Relaxed point defects in AcSrMgAsO6 (Pnma)

Each is one defect in a periodic cell, named by the atoms that it adds and removes. Nearby atoms may have rearranged, and its site needn't be the most stable one. Unless it was free, the lattice is the bulk crystal's, which may come from another functional.

One O vacancy (Ac8As8Mg8O47Sr8), relaxed in r2SCAN:
79
Lattice="0 5.6801 -8.9282 0 0 -17.8565 -12.5141 0 0" pbc="T T T"
O -12.406 5.576 -25.249
Mg -4.946 4.192 -24.358
O -6.12 5.596 -23.776
O -10.241 3.521 -23.11
O -3.753 4.131 -22.745
Ac -7.568 4.295 -22.311
O -1.081 4.699 -22.283
As -2.466 3.965 -21.668
Sr -11.54 4.282 -20.872
O -6.311 2.91 -20.803
O -2.919 4.622 -20.179
O -9.181 4.59 -19.997
Mg -1.292 1.499 -19.875
O -0.048 2.88 -19.319
Sr -5.31 4.457 -19.234
O -8.548 2.224 -18.65
As -8.768 3.935 -18.494
O -2.466 1.605 -18.265
O -5.15 1.069 -17.862
Ac -11.185 1.4 -17.771
Ac -1.308 4.275 -17.85
O -7.401 4.64 -17.829
O -10.102 4.127 -17.475
As -3.778 1.775 -17.216
O -3.985 3.489 -17.057
Sr -7.252 1.26 -16.436
O -12.389 5.58 -16.388
O -12.491 2.787 -16.306
Mg -11.209 4.174 -15.785
O -3.336 1.12 -15.721
O -9.599 1.256 -15.556
Mg -4.96 4.194 -15.424
O -6.19 2.791 -14.898
O -6.148 5.594 -14.865
Sr -1.022 1.257 -14.794
O -10.243 3.556 -14.152
As -10.199 1.748 -13.999
O -3.797 4.106 -13.787
Ac -4.963 1.428 -13.38
Ac -7.608 4.244 -13.405
O -1.122 4.661 -13.375
O -8.777 1.599 -12.998
As -2.488 3.931 -12.735
O -2.247 2.215 -12.608
Sr -11.52 4.498 -12.005
O -6.4 0.112 -11.913
O -6.342 2.902 -11.878
Mg -7.621 1.51 -11.389
O -2.925 4.557 -11.23
Mg -1.306 1.484 -10.967
O -9.165 4.634 -11.042
O -0.04 2.886 -10.479
O -0.094 0.08 -10.443
Sr -5.325 4.442 -10.315
O -8.566 2.222 -9.729
As -8.762 3.936 -9.559
O -2.431 1.575 -9.319
O -5.125 1.068 -8.945
Ac -11.197 1.396 -8.931
Ac -1.296 4.254 -8.945
O -7.388 4.604 -8.873
O -10.089 4.117 -8.527
As -3.753 1.761 -8.279
O -3.962 3.475 -8.129
Sr -7.218 1.263 -7.547
O -12.467 2.768 -7.428
Mg -11.225 4.153 -6.89
O -3.338 1.093 -6.786
O -9.611 1.156 -6.602
O -6.191 2.795 -5.974
Sr -0.969 1.236 -5.851
As -10.025 1.803 -5.102
Ac -4.968 1.411 -4.466
O -11.411 1.152 -4.418
O -8.717 1.625 -4.055
O -2.226 2.256 -3.659
O -6.397 0.102 -3
Mg -7.562 1.511 -2.418
O -0.116 0.1 -1.43
